Relaxed structures: R-3 Y6WO12(10-11) on C2/c Y2SiO5(20-1)

3 cells of Y6WO12(10-11) on 2 of Y2SiO5(20-1), with [1-210] along [112]; the film is strained by +0.1% and −2.0% in the plane and +1.1% along its normal. The learned potential PET-MAD placed the film on the substrate, for up to three pairs of terminations. DFT then relaxed up to 6 Å on each side of the interface, with the rest of the substrate held and the rest of the film rigid, and the same atoms of each slab alone.

The interface (228 O, 24 Si, 9 W and 102 Y atoms), relaxed in r2SCAN+rVV10:
363
Lattice="3.352 8.9375 0 -13.4079 0 0 0 0 53.76" pbc="T T F"
O -10.277 0.918 6.991
O -3.573 0.918 6.991
O -6.355 5.807 7.543
O 0.349 5.807 7.543
Y -8.45 5.235 7.93
Y -1.746 5.235 7.93
O -8.474 7.508 7.947
O -1.77 7.508 7.947
O -9.823 3.387 8.025
O -3.119 3.387 8.025
Si -10.653 1.951 8.143
Si -3.949 1.951 8.143
Y -6.342 7.988 8.119
Y 0.362 7.988 8.119
O -4.179 8.719 8.366
O 2.525 8.719 8.366
O -12.184 2.347 8.616
O -5.48 2.347 8.616
Si -9.748 7.705 8.939
Si -3.044 7.705 8.939
Y -7.786 1.935 9.01
Y -1.082 1.935 9.01
O -10.226 6.132 8.962
O -3.522 6.132 8.962
Y -5.256 4.76 9.098
Y 1.448 4.76 9.098
O -9.981 1.187 9.474
O -3.277 1.187 9.474
O -7.466 4.146 9.479
O -0.762 4.146 9.479
O -5.898 6.858 10.095
O 0.806 6.858 10.095
O -9.216 8.215 10.382
O -2.512 8.215 10.382
O -7.316 1.834 11.044
O -0.612 1.834 11.044
Y -11.694 1.258 11.188
Y -4.99 1.258 11.188
O -11.955 3.858 11.369
O -5.251 3.858 11.369
Si -6.113 7.222 11.649
Si 0.591 7.222 11.649
Y -7.518 4.036 11.715
Y -0.814 4.036 11.715
O -9.569 4.965 11.816
O -2.865 4.965 11.816
O -6.775 8.68 11.925
O -0.071 8.68 11.925
O -10.047 2.421 12.272
O -3.344 2.421 12.272
O -7.142 6.15 12.302
O -0.438 6.15 12.302
Si -10.667 3.924 12.405
Si -3.963 3.924 12.405
Y -9.207 7.116 12.39
Y -2.503 7.116 12.39
O -4.766 7.293 12.6
O 1.938 7.293 12.6
Y -8.346 0.92 12.792
Y -1.642 0.92 12.792
O -12.759 0.375 13.001
O -6.055 0.375 13.001
O -7.686 2.968 13.665
O -0.982 2.968 13.665
O -11.038 4.363 13.913
O -4.334 4.363 13.913
O -9.407 6.956 14.578
O -2.703 6.956 14.578
Y -4.994 6.412 14.786
Y 1.71 6.412 14.786
O -8.118 0.038 14.978
O -1.414 0.038 14.978
Y -12.559 0.216 15.188
Y -5.855 0.216 15.188
Si -7.315 3.407 15.173
Si -0.611 3.407 15.173
O -10.494 1.182 15.276
O -3.79 1.182 15.276
O -6.695 4.911 15.306
O 0.009 4.911 15.306
O -6.266 2.356 15.841
O 0.438 2.356 15.841
O -6.713 7.564 15.811
O -0.009 7.564 15.811
Si -9.445 0.131 15.944
Si -2.741 0.131 15.944
Y -10.905 3.322 15.93
Y -4.201 3.322 15.93
O -8.642 3.5 16.14
O -1.938 3.5 16.14
Y -8.414 6.064 16.332
Y -1.71 6.064 16.332
O -10.705 5.519 16.54
O -4.001 5.519 16.54
O -9.074 8.112 17.205
O -2.37 8.112 17.205
O -9.074 0.57 17.452
O -2.37 0.57 17.452
O -10.705 3.162 18.117
O -4.001 3.162 18.117
Y -8.414 2.618 18.325
Y -1.71 2.618 18.325
O -8.642 5.182 18.517
O -1.938 5.182 18.517
Y -10.905 5.36 18.727
Y -4.201 5.36 18.727
Si -9.445 8.551 18.712
Si -2.741 8.551 18.712
O -6.713 1.117 18.846
O -0.009 1.117 18.846
O -6.266 6.325 18.815
O 0.438 6.325 18.815
O -6.695 3.771 19.35
O 0.009 3.771 19.35
O -10.494 7.5 19.381
O -3.79 7.5 19.381
Si -7.315 5.274 19.484
Si -0.611 5.274 19.484
Y -5.855 8.466 19.469
Y 0.849 8.466 19.469
O -8.118 8.643 19.679
O -1.414 8.643 19.679
Y -11.698 2.27 19.871
Y -4.994 2.27 19.871
O -9.407 1.725 20.079
O -2.703 1.725 20.079
O -11.038 4.318 20.744
O -4.334 4.318 20.744
O -7.686 5.713 20.991
O -0.982 5.713 20.991
O -6.055 8.306 21.656
O 0.649 8.306 21.656
Y -8.346 7.761 21.864
Y -1.642 7.761 21.864
O -11.47 1.388 22.056
O -4.766 1.388 22.056
Si -10.641 4.707 22.25
Y -9.158 1.534 22.269
Y -2.497 1.547 22.286
O -7.128 2.609 22.324
Si -3.972 4.745 22.253
O -0.43 2.505 22.41
O -10 6.203 22.41
O -3.335 6.244 22.359
O -6.805 0.06 22.741
O 3.284 8.919 22.812
O -9.588 3.66 22.9
O -2.932 3.694 22.944
Y -0.827 4.629 22.949
Si -6.119 1.523 22.988
Si -12.784 1.441 23.058
Y -7.586 4.721 23.068
O -5.307 4.849 23.202
O 1.441 4.752 23.196
Y 1.661 7.388 23.308
Y -5.007 7.409 23.374
O -0.576 6.783 23.532
O -7.268 6.899 23.595
O -2.632 0.51 24.321
O -9.009 0.483 24.448
O -5.86 1.913 24.546
O -12.411 1.754 24.597
O -0.541 4.399 25.121
O -2.773 7.566 25.248
Y -11.749 3.824 25.346
O -7.425 4.634 25.337
Y -5.085 4.005 25.404
O 1.493 6.513 25.356
O -9.474 7.611 25.423
O -5.159 6.41 25.526
O -9.928 2.685 25.739
Y -0.745 6.578 25.704
Y -7.388 6.832 25.818
Si -2.899 0.955 25.854
Si -9.465 1.15 25.85
O -3.724 2.35 26.179
Si -10.566 6.737 26.216
Si -3.729 6.707 26.273
Y -6.153 0.639 26.448
O -3.036 5.251 26.505
O -1.499 1.362 26.559
O -10.144 5.216 26.612
O -0.459 8.711 26.603
O -10.524 0.18 26.65
Y -12.941 0.584 26.775
O -8.221 1.389 26.943
Y -1.234 3.661 27.058
Y -8.446 3.708 27.172
O 0.856 2.788 27.253
O -5.78 3.809 27.393
O -3.956 7.825 27.4
O 2.555 7.547 27.582
O -0.14 5.544 27.7
O -7.392 6.721 28.06
O -5.564 1.043 28.497
Y -3.995 2.607 28.487
Y -5.732 8.445 28.622
Y 1.899 5.746 28.684
Y -0.752 8.182 28.98
O 0.228 0.663 29.097
O -10.366 3.905 29.065
Y -6.207 5.148 29.147
O -1.919 3.392 29.182
Y -11.717 2.284 29.294
O -7.764 3.566 29.302
O -2.94 0.943 29.435
O -2.207 6.728 29.462
O -5.047 6.757 29.691
O -10.613 0.532 30.015
O -5.002 3.498 30.18
O 0.484 6.618 30.158
Y -1.161 5.121 30.289
Y -8.912 7.967 30.329
O -7.968 0.295 30.395
Y -6.652 1.943 30.395
O -10.213 6.277 30.403
Y -1.337 1.477 30.613
Y -9.126 4.418 30.875
O 0.479 3.057 30.973
Y -3.538 7.39 31.02
O -7.342 5.888 31.097
O -1.679 8.934 31.094
O 2.829 8.669 31.675
O -8.399 2.603 31.787
O -2.781 5.399 31.755
Y -9.513 0.675 31.993
Y 1.65 6.689 32.001
Y -4.117 3.66 32.142
O -3.121 1.562 32.385
O -10.94 4.451 32.416
O -5.379 7.444 32.525
O -7.968 7.928 32.629
O -5.734 1.948 32.709
O -0.092 4.974 32.699
W -4.587 0.381 32.868
W 0.946 3.402 32.924
W -6.902 6.366 32.912
O -11.37 1.787 33.035
O -5.797 4.736 33.134
O -0.126 7.765 33.111
O -0.516 2.293 33.397
O -8.358 5.249 33.445
O -2.73 8.159 33.368
Y -13.131 0.081 33.755
Y -7.542 3.027 33.793
Y -1.94 5.984 33.788
O -8.678 1.102 34.002
O -3.092 4.081 34.002
O 2.495 7.06 34.002
O -4.189 0.768 34.756
O 1.398 3.747 34.756
O -6.424 6.726 34.756
Y -2.329 2.253 34.893
Y -10.15 5.232 34.893
Y -4.563 8.211 34.893
Y -10.414 1.718 35.342
Y -4.828 4.697 35.342
Y 0.759 7.676 35.342
O -1.239 0.413 35.461
O -9.06 3.392 35.461
O -3.474 6.372 35.461
O -11.936 0.141 35.622
O -6.349 3.12 35.622
O -0.762 6.099 35.622
O -9.34 0.105 36.482
O -3.753 3.085 36.482
O 1.834 6.064 36.482
O -1.04 2.812 36.643
O -8.862 5.791 36.643
O -3.275 8.77 36.643
Y -5.272 1.508 36.761
Y 0.314 4.488 36.761
Y -7.507 7.467 36.761
Y 0.05 0.973 37.213
Y -7.771 3.952 37.213
Y -2.185 6.931 37.213
O -11.495 2.454 37.348
O -5.908 5.433 37.348
O -0.322 8.413 37.348
O -7.008 2.123 38.102
O -1.421 5.102 38.102
O -9.242 8.082 38.102
Y -8.152 0.193 38.311
Y -2.565 3.172 38.311
Y -10.386 6.152 38.311
O -1.751 0.961 38.727
O -9.572 3.94 38.727
O -3.985 6.919 38.727
O -4.322 1.446 38.999
O 1.265 4.425 38.999
O -6.556 7.404 38.999
W -11.061 2.838 39.206
W -5.475 5.817 39.206
W 0.112 8.796 39.206
O -9.975 1.252 39.416
O -4.388 4.231 39.416
O 1.198 7.21 39.416
O -12.551 1.736 39.685
O -6.964 4.715 39.685
O -1.377 7.694 39.685
Y -6.146 2.505 40.103
Y -0.56 5.484 40.103
Y -8.381 8.463 40.103
O -7.291 0.573 40.312
O -1.704 3.553 40.312
O -9.526 6.532 40.312
O -2.802 0.239 41.066
O -10.623 3.218 41.066
O -5.037 6.198 41.066
Y -0.941 1.725 41.203
Y -8.763 4.704 41.203
Y -3.176 7.683 41.203
Y -9.011 1.1 41.633
Y -3.424 4.08 41.633
Y 2.163 7.059 41.633
O -7.723 2.834 41.75
O -2.137 5.813 41.75
O -9.958 8.792 41.75
O -4.976 2.538 41.921
O 0.611 5.517 41.921
O -7.21 8.496 41.921
O -2.304 2.547 42.808
O -10.125 5.526 42.808
O -4.539 8.505 42.808
O 0.382 2.255 43.037
O -7.439 5.234 43.037
O -1.853 8.213 43.037
Y -3.82 0.979 43.087
Y -11.642 3.958 43.087
Y -6.055 6.937 43.087
Y -12.076 0.327 43.468
Y -6.489 3.306 43.468
Y -0.902 6.285 43.468
O -10.263 1.865 43.581
O -4.676 4.844 43.581
O 0.911 7.823 43.581
O -5.431 1.702 44.486
O 0.155 4.681 44.486
O -7.666 7.66 44.486
Y -0.984 2.621 44.926
Y -8.805 5.6 44.926
Y -3.218 8.579 44.926
O -0.29 0.35 45.139
O -8.111 3.329 45.139
O -2.525 6.308 45.139
O -2.793 0.897 45.331
W -9.596 2.184 45.265
O -10.615 3.876 45.331
W -4.009 5.163 45.265
O -5.028 6.855 45.331
W 1.578 8.143 45.265
O -8.485 0.73 45.35
O -2.898 3.709 45.35
O -10.72 6.688 45.35
Y -4.533 1.936 46.376
Y 1.053 4.915 46.376
Y -6.768 7.894 46.376
O -10.647 1.368 46.476
O -5.06 4.347 46.476
O 0.526 7.326 46.476
O -5.7 0.331 46.757
O -0.113 3.31 46.757
O -7.935 6.289 46.757

The strained slab of R-3 Y6WO12(10-11) alone (108 O, 9 W and 54 Y atoms), relaxed in r2SCAN+rVV10:
171
Lattice="3.352 8.9375 0 -13.4079 0 0 0 0 32" pbc="T T F"
O -5.379 1.297 6.915
O 0.207 4.277 6.915
O -7.614 7.256 6.915
Y -3.75 2.682 7.022
Y 1.837 5.662 7.022
Y -5.984 8.641 7.022
O -2.714 0.898 7.391
O -10.535 3.877 7.391
O -4.949 6.856 7.391
Y -12.112 2.408 7.534
Y -6.526 5.388 7.534
Y -0.939 8.367 7.534
O 0.071 0.65 7.574
O -7.75 3.629 7.574
O -2.164 6.608 7.574
O -10.692 0.761 8.377
O -5.105 3.74 8.377
O 0.481 6.72 8.377
O -8.019 0.317 8.632
Y -6.682 2.071 8.637
O -2.433 3.296 8.632
Y -1.095 5.051 8.637
O -10.254 6.276 8.632
Y -8.916 8.03 8.637
Y -1.409 1.365 9.093
Y -9.23 4.345 9.093
Y -3.643 7.324 9.093
O 0.43 2.875 9.438
O -7.391 5.854 9.438
O -1.805 8.834 9.438
O -8.405 2.622 10.104
O -2.818 5.601 10.104
O 2.769 8.58 10.104
Y -9.544 0.714 10.325
Y -3.958 3.694 10.325
Y 1.629 6.673 10.325
O -3.155 1.464 10.718
O -10.976 4.443 10.718
O -5.389 7.422 10.718
O -5.706 1.975 10.968
O -0.119 4.954 10.968
O -7.94 7.933 10.968
W -4.657 0.388 11.266
W 0.93 3.367 11.266
W -6.891 6.346 11.266
O -11.36 1.78 11.426
O -5.773 4.759 11.426
O -0.187 7.739 11.426
O -0.527 2.277 11.799
O -8.348 5.257 11.799
O -2.762 8.236 11.799
Y -13.127 0.056 12.101
Y -7.541 3.035 12.101
Y -1.954 6.014 12.101
O -8.683 1.098 12.329
O -3.096 4.077 12.329
O 2.49 7.056 12.329
O -4.194 0.764 13.083
O 1.393 3.743 13.083
O -6.429 6.722 13.083
Y -2.333 2.249 13.22
Y -10.155 5.228 13.22
Y -4.568 8.207 13.22
Y -10.419 1.714 13.669
Y -4.833 4.693 13.669
Y 0.754 7.672 13.669
O -1.244 0.409 13.788
O -9.065 3.389 13.788
O -3.478 6.368 13.788
O -11.941 0.137 13.949
O -6.354 3.116 13.949
O -0.767 6.096 13.949
O -9.345 0.102 14.809
O -3.758 3.081 14.809
O 1.829 6.06 14.809
O -1.045 2.808 14.97
O -8.867 5.787 14.97
O -3.28 8.766 14.97
Y -5.277 1.505 15.088
Y 0.309 4.484 15.088
Y -7.512 7.463 15.088
Y 0.045 0.969 15.54
Y -7.776 3.948 15.54
Y -2.189 6.927 15.54
O -11.5 2.45 15.675
O -5.913 5.43 15.675
O -0.327 8.409 15.675
O -7.013 2.119 16.429
O -1.426 5.099 16.429
O -9.247 8.078 16.429
Y -8.156 0.189 16.638
Y -2.57 3.169 16.638
Y -10.391 6.148 16.638
O -1.756 0.957 17.054
O -9.577 3.936 17.054
O -3.99 6.915 17.054
O -4.326 1.442 17.326
O 1.26 4.421 17.326
O -6.561 7.401 17.326
W -11.066 2.834 17.533
W -5.48 5.813 17.533
W 0.107 8.792 17.533
O -9.98 1.248 17.743
O -4.393 4.227 17.743
O 1.193 7.206 17.743
O -12.555 1.732 18.012
O -6.969 4.711 18.012
O -1.382 7.69 18.012
Y -6.151 2.501 18.43
Y -0.565 5.48 18.43
Y -8.386 8.459 18.43
O -7.296 0.57 18.639
O -1.709 3.549 18.639
O -9.531 6.528 18.639
O -2.807 0.235 19.393
O -10.628 3.215 19.393
O -5.042 6.194 19.393
Y -0.946 1.721 19.53
Y -8.768 4.7 19.53
Y -3.181 7.679 19.53
Y -9.016 1.097 19.96
Y -3.429 4.076 19.96
Y 2.158 7.055 19.96
O -7.728 2.83 20.077
O -2.142 5.809 20.077
O -9.963 8.788 20.077
O -4.981 2.534 20.248
O 0.606 5.513 20.248
O -7.215 8.492 20.248
O -2.309 2.543 21.135
O -10.13 5.522 21.135
O -4.544 8.501 21.135
Y -3.825 0.975 21.414
O 0.377 2.251 21.364
Y -11.646 3.954 21.414
O -7.444 5.23 21.364
Y -6.06 6.933 21.414
O -1.858 8.209 21.364
Y -12.081 0.323 21.796
Y -6.494 3.302 21.796
Y -0.907 6.281 21.796
O -10.267 1.861 21.908
O -4.681 4.84 21.908
O 0.906 7.82 21.908
O -5.436 1.698 22.813
O 0.15 4.677 22.813
O -7.671 7.656 22.813
Y -0.989 2.617 23.253
Y -8.81 5.596 23.253
Y -3.223 8.575 23.253
O -0.295 0.346 23.466
O -8.116 3.325 23.466
O -2.53 6.304 23.466
W -9.601 2.18 23.592
W -4.014 5.16 23.592
W 1.573 8.139 23.592
O -8.49 0.726 23.677
O -2.798 0.893 23.658
O -2.903 3.705 23.677
O -10.62 3.872 23.658
O -10.725 6.684 23.677
O -5.033 6.851 23.658
Y -4.538 1.932 24.703
Y 1.049 4.911 24.703
Y -6.773 7.89 24.703
O -10.652 1.364 24.803
O -5.065 4.343 24.803
O 0.521 7.322 24.803
O -5.705 0.327 25.084
O -0.118 3.306 25.084
O -7.94 6.285 25.084

The interface (228 O, 24 Si, 9 W and 102 Y atoms), relaxed in r2SCAN+rVV10:
363
Lattice="3.352 8.9375 0 -13.4079 0 0 0 0 53.76" pbc="T T F"
O -10.277 0.918 7.107
O -3.573 0.918 7.107
O -6.355 5.807 7.659
O 0.349 5.807 7.659
Y -8.45 5.235 8.046
Y -1.746 5.235 8.046
O -9.823 3.387 8.141
O -3.119 3.387 8.141
O -8.474 7.508 8.064
O -1.77 7.508 8.064
Y -6.342 7.988 8.235
Y 0.362 7.988 8.235
Si -10.653 1.951 8.26
Si -3.949 1.951 8.26
O -4.179 8.719 8.483
O 2.525 8.719 8.483
O -12.184 2.347 8.732
O -5.48 2.347 8.732
Y -7.786 1.935 9.127
Y -1.082 1.935 9.127
O -10.226 6.132 9.078
O -3.522 6.132 9.078
Si -9.748 7.705 9.055
Si -3.044 7.705 9.055
Y -5.256 4.76 9.214
Y 1.448 4.76 9.214
O -9.981 1.187 9.591
O -3.277 1.187 9.591
O -7.466 4.146 9.596
O -0.762 4.146 9.596
O -5.898 6.858 10.212
O 0.806 6.858 10.212
O -9.216 8.215 10.498
O -2.512 8.215 10.498
O -7.316 1.834 11.161
O -0.612 1.834 11.161
Y -11.694 1.258 11.305
Y -4.99 1.258 11.305
O -11.955 3.858 11.485
O -5.251 3.858 11.485
Y -7.518 4.036 11.831
Y -0.814 4.036 11.831
Si -6.113 7.222 11.765
Si 0.591 7.222 11.765
O -9.569 4.965 11.932
O -2.865 4.965 11.932
O -6.775 8.68 12.041
O -0.071 8.68 12.041
O -10.047 2.421 12.388
O -3.344 2.421 12.388
O -7.142 6.15 12.418
O -0.438 6.15 12.418
Si -10.667 3.924 12.521
Si -3.963 3.924 12.521
Y -9.207 7.116 12.507
Y -2.503 7.116 12.507
O -4.766 7.293 12.717
O 1.938 7.293 12.717
Y -8.346 0.92 12.909
Y -1.642 0.92 12.909
O -12.759 0.375 13.117
O -6.055 0.375 13.117
O -7.686 2.968 13.782
O -0.982 2.968 13.782
O -11.038 4.363 14.029
O -4.334 4.363 14.029
O -9.407 6.956 14.694
O -2.703 6.956 14.694
Y -4.994 6.412 14.902
Y 1.71 6.412 14.902
O -8.118 0.038 15.094
O -1.414 0.038 15.094
Y -12.559 0.216 15.304
Y -5.855 0.216 15.304
Si -7.315 3.407 15.289
Si -0.611 3.407 15.289
O -10.494 1.182 15.392
O -3.79 1.182 15.392
O -6.695 4.911 15.423
O 0.009 4.911 15.423
O -6.713 7.564 15.927
O -0.009 7.564 15.927
O -6.266 2.356 15.958
O 0.438 2.356 15.958
Y -10.905 3.322 16.046
Y -4.201 3.322 16.046
Si -9.445 0.131 16.061
Si -2.741 0.131 16.061
O -8.642 3.5 16.256
O -1.938 3.5 16.256
Y -8.414 6.064 16.448
Y -1.71 6.064 16.448
O -10.705 5.519 16.656
O -4.001 5.519 16.656
O -9.074 8.112 17.321
O -2.37 8.112 17.321
O -9.074 0.57 17.568
O -2.37 0.57 17.568
O -10.705 3.162 18.233
O -4.001 3.162 18.233
Y -8.414 2.618 18.441
Y -1.71 2.618 18.441
O -8.642 5.182 18.633
O -1.938 5.182 18.633
Y -10.905 5.36 18.843
Y -4.201 5.36 18.843
Si -9.445 8.551 18.829
Si -2.741 8.551 18.829
O -6.266 6.325 18.932
O 0.438 6.325 18.932
O -6.713 1.117 18.962
O -0.009 1.117 18.962
O -6.695 3.771 19.467
O 0.009 3.771 19.467
O -10.494 7.5 19.497
O -3.79 7.5 19.497
Si -7.315 5.274 19.6
Si -0.611 5.274 19.6
Y -5.855 8.466 19.585
Y 0.849 8.466 19.585
O -8.118 8.643 19.795
O -1.414 8.643 19.795
Y -11.698 2.27 19.987
Y -4.994 2.27 19.987
O -9.407 1.725 20.195
O -2.703 1.725 20.195
O -11.038 4.318 20.86
O -4.334 4.318 20.86
O -7.686 5.713 21.108
O -0.982 5.713 21.108
O -6.055 8.306 21.773
O 0.649 8.306 21.773
Y -8.346 7.761 21.981
Y -1.642 7.761 21.981
O -11.47 1.388 22.173
O -4.766 1.388 22.173
Y -9.213 1.56 22.381
Y -2.493 1.578 22.399
O -7.152 2.542 22.444
Si -10.667 4.783 22.358
Si -3.967 4.761 22.366
O -10.06 6.287 22.478
O -3.328 6.251 22.517
O -0.412 2.517 22.57
O -3.41 8.912 22.934
Si -6.12 1.462 23.086
O -9.647 3.718 23.056
O -2.941 3.692 23.052
Y -7.568 4.677 23.132
Y -0.854 4.677 23.107
O -10.033 8.895 23.068
Si -12.761 1.457 23.223
O -5.31 4.861 23.296
O 1.426 4.912 23.334
Y -5.098 7.399 23.536
Y 1.618 7.449 23.53
O -7.387 6.859 23.724
O -0.6 6.878 23.738
O -9.134 0.535 24.396
O -2.345 0.596 24.418
O -5.735 1.839 24.595
O -12.359 1.854 24.748
O -0.554 4.448 25.204
O -7.24 4.462 25.306
Y -5.075 3.815 25.407
Y -11.66 3.97 25.433
O -5.366 6.544 25.703
Si -9.463 0.988 25.911
Y -7.677 6.66 25.925
Si -2.711 0.948 25.972
Y -0.825 6.662 25.978
O -2.958 7.551 25.963
O -10.056 2.501 26.1
O -3.298 5.001 26.102
O -9.627 5.234 26.139
O 1.475 6.294 26.147
O -3.505 2.36 26.271
O -9.687 7.836 26.418
Si -3.962 6.416 26.51
O -0.397 8.751 26.46
Y -5.949 0.692 26.569
O -7.158 8.849 26.584
O -8.135 1.085 26.84
O -1.338 1.271 26.809
Si -10.445 6.478 26.842
Y -1.619 3.649 26.887
Y -12.563 1.105 26.971
Y -8.152 3.521 27.057
O -6.029 2.932 27.216
O 0.71 3.33 27.365
O -1.003 5.516 27.783
O -4.3 6.458 28.092
O -7.616 6.367 28.164
O -10.501 6.15 28.427
O -5.673 0.454 28.653
Y 0.883 5.2 28.713
Y -6.473 8.13 28.738
O -11.036 1.377 28.858
O 0.863 7.681 28.925
Y -4.773 2.416 28.965
O -8.65 3.65 29.324
O -3.062 4.072 29.279
O -5.629 4.447 29.615
O -0.467 1.108 29.661
O -8.643 1.055 29.837
W -9.927 2.392 29.876
W -4.138 5.562 29.861
O -11.097 3.888 29.982
O -2.96 1.331 30.145
Y -8.929 6.067 30.129
W 1.573 8.747 30.105
O -5.103 7.231 30.212
O -2.623 6.53 30.366
O -7.704 7.915 30.521
Y -3.375 8.857 30.51
Y -1.342 3.038 30.615
O -0.104 4.868 30.665
O -5.689 1.91 30.87
O -10.402 7.82 30.866
Y -12.227 0.49 31.651
O -10.331 2.117 31.653
Y -6.395 3.741 31.745
O -4.526 5.207 31.711
O 0.694 8.269 31.708
Y -0.931 6.619 31.79
O -7.596 5.534 32.022
Y -11.788 4.141 32.139
O 0.189 2.447 32.161
Y -6.189 7.227 32.156
Y -4.013 1.256 32.251
O -10.22 5.637 32.348
O -1.995 8.498 32.291
O -2.459 2.907 32.42
O -4.671 8.818 32.456
O -7.361 8.786 33.237
O -5.054 2.904 33.337
O 0.547 5.77 33.275
O -7.789 3.141 33.434
Y 2.152 7.298 33.399
O 0.012 0.145 33.498
O -2.172 6.116 33.512
Y -9.118 1.419 33.577
Y -3.547 4.467 33.644
Y -1.05 1.996 34.025
Y -8.871 4.975 34.025
Y -3.284 7.954 34.025
O -2.912 0.514 34.159
O -10.734 3.494 34.159
O -5.147 6.473 34.159
O -7.4 0.846 34.914
O -1.813 3.825 34.914
O -9.635 6.804 34.914
Y -6.256 2.776 35.122
Y -0.669 5.755 35.122
Y -8.491 8.734 35.122
O 0.751 2.008 35.539
O -7.07 4.987 35.539
O -1.484 7.966 35.539
O -10.086 1.523 35.811
O -4.499 4.502 35.811
O 1.087 7.481 35.811
W -3.346 0.131 36.018
W -11.168 3.11 36.018
W -5.581 6.089 36.018
O -4.433 1.717 36.227
O 1.154 4.696 36.227
O -6.667 7.676 36.227
O -1.857 1.233 36.497
O -9.678 4.212 36.497
O -4.092 7.191 36.497
Y -8.261 0.464 36.914
Y -2.675 3.443 36.914
Y -10.496 6.423 36.914
O -7.116 2.395 37.123
O -1.53 5.375 37.123
O -9.351 8.354 37.123
O -11.606 2.729 37.878
O -6.019 5.709 37.878
O -0.432 8.688 37.878
Y -0.058 1.244 38.014
Y -7.879 4.223 38.014
Y -2.293 7.202 38.014
Y -5.38 1.779 38.464
Y 0.206 4.758 38.464
Y -7.615 7.737 38.464
O -6.734 0.105 38.583
O -1.148 3.084 38.583
O -8.969 6.063 38.583
O -9.445 0.377 38.744
O -3.859 3.356 38.744
O 1.728 6.335 38.744
O -12.042 0.412 39.604
O -6.455 3.392 39.604
O -0.868 6.371 39.604
O -1.346 0.685 39.765
O -9.168 3.665 39.765
O -3.581 6.644 39.765
Y -10.522 1.989 39.883
Y -4.936 4.968 39.883
Y 0.651 7.947 39.883
Y -2.437 2.524 40.335
Y -10.258 5.503 40.335
Y -4.671 8.483 40.335
O -4.3 1.043 40.469
O 1.287 4.022 40.469
O -6.534 7.001 40.469
O -8.787 1.374 41.224
O -3.2 4.353 41.224
O 2.386 7.332 41.224
Y -13.23 0.325 41.433
Y -7.643 3.304 41.433
Y -2.057 6.283 41.433
O -0.632 2.552 41.757
O -8.453 5.531 41.757
O -2.867 8.51 41.757
O -11.466 2.056 42.113
O -5.88 5.035 42.113
O -0.293 8.014 42.113
W -4.764 0.664 42.294
W 0.823 3.643 42.294
W -6.998 6.622 42.294
O -5.811 2.249 42.572
O -0.225 5.229 42.572
O -8.046 8.208 42.572
O -3.262 1.742 42.829
O -11.083 4.721 42.829
O -5.496 7.7 42.829
Y -9.65 1.001 43.229
Y -4.064 3.98 43.229
Y 1.523 6.959 43.229
O -8.51 2.901 43.435
O -2.923 5.88 43.435
O 2.664 8.859 43.435
O -5.248 0.182 44.114
O 0.339 3.161 44.114
O -7.482 6.14 44.114
Y -1.514 1.642 44.45
Y -9.336 4.621 44.45
Y -3.749 7.6 44.45
O -8.113 0.598 44.923
Y -6.781 2.356 44.913
O -2.527 3.578 44.923
Y -1.194 5.335 44.913
O -10.348 6.557 44.923
Y -9.015 8.314 44.913
O -10.786 1.042 45.182
O -5.199 4.021 45.182
O 0.388 7.001 45.182
O -0.034 0.936 45.958
Y -12.221 2.692 46.037
O -7.856 3.915 45.958
Y -6.635 5.671 46.037
O -2.269 6.894 45.958
Y -1.048 8.65 46.037
O -2.815 1.17 46.159
O -10.636 4.149 46.159
O -5.049 7.129 46.159
Y -3.847 2.962 46.538
Y 1.74 5.941 46.538
Y -6.081 8.92 46.538
O -5.488 1.579 46.634
O 0.099 4.558 46.634
O -7.722 7.537 46.634
